Relaxed crystal structures

Sm2TlH2 (I4/mmm), relaxed in r2SCAN:
{"group": "I4/mmm", "cell": {"a": 3.934, "c": 12.166}, "sites": [["Sm", "4e", 0, 0, 0.3493], ["Tl", "2a", 0, 0, 0], ["H", "4d", 0, 0.5, 0.25]]}

Ta2W5 (R-3m), relaxed in r2SCAN:
{"group": "R-3m", "cell": {"a": 4.514, "c": 19.485}, "sites": [["Ta", "6c", 0, 0, 0.286], ["W", "3a", 0, 0, 0], ["W", "6c", 0, 0, 0.1413], ["W", "6c", 0, 0, 0.4311]]}

TiNi6Ga (P4/mmm), relaxed in r2SCAN:
{"group": "P4/mmm", "cell": {"a": 3.568, "c": 7.029}, "sites": [["Ti", "1a", 0, 0, 0], ["Ni", "1c", 0.5, 0.5, 0], ["Ni", "1d", 0.5, 0.5, 0.5], ["Ni", "4i", 0, 0.5, 0.2522], ["Ga", "1b", 0, 0, 0.5]]}

TiNi6Ga (P4/mmm), relaxed in PBEsol:
{"group": "P4/mmm", "cell": {"a": 3.555, "c": 7.027}, "sites": [["Ti", "1a", 0, 0, 0], ["Ni", "1c", 0.5, 0.5, 0], ["Ni", "1d", 0.5, 0.5, 0.5], ["Ni", "4i", 0, 0.5, 0.2514], ["Ga", "1b", 0, 0, 0.5]]}

Sc4GaS3 (I4/mmm), relaxed in r2SCAN:
{"group": "I4/mmm", "cell": {"a": 5.295, "c": 10.59}, "sites": [["Sc", "4c", 0, 0.5, 0], ["Sc", "4e", 0, 0, 0.2504], ["Ga", "2a", 0, 0, 0], ["S", "2b", 0, 0, 0.5], ["S", "4d", 0, 0.5, 0.25]]}

Nb3C2 (Fddd), relaxed in r2SCAN:
{"group": "Fddd", "origin": 2, "cell": {"a": 6.245, "b": 8.919, "c": 18.856}, "sites": [["Nb", "16e", 0.3698, 0.125, 0.125], ["Nb", "32h", 0.1218, 0.3687, 0.2059], ["C", "16g", 0.125, 0.125, 0.0432], ["C", "16g", 0.125, 0.125, 0.374]]}

Y4CoCu3 (Pmm2), relaxed in r2SCAN:
{"group": "Pmm2", "cell": {"a": 3.728, "b": 4.437, "c": 10.275}, "sites": [["Y", "1a", 0, 0, 0], ["Y", "1b", 0, 0.5, 0.2872], ["Y", "1c", 0.5, 0, 0.5123], ["Y", "1d", 0.5, 0.5, 0.7854], ["Co", "1a", 0, 0, 0.7195], ["Cu", "1b", 0, 0.5, 0.5766], ["Cu", "1c", 0.5, 0, 0.2148], ["Cu", "1d", 0.5, 0.5, 0.0782]]}

Y4CoCu3 (Pm), relaxed in r2SCAN:
{"group": "Pm", "cell": {"a": 7.123, "b": 4.389, "c": 5.427, "beta": 89.71}, "sites": [["Y", "1a", 0.18, 0, 0.135], ["Y", "1b", 0.3107, 0.5, 0.6411], ["Y", "1b", 0.8291, 0.5, 0.8657], ["Y", "1a", 0.6858, 0, 0.3764], ["Co", "1a", 0.0329, 0, 0.6291], ["Cu", "1b", 0.4739, 0.5, 0.1254], ["Cu", "1b", 0.9667, 0.5, 0.3795], ["Cu", "1a", 0.5389, 0, 0.8858]]}
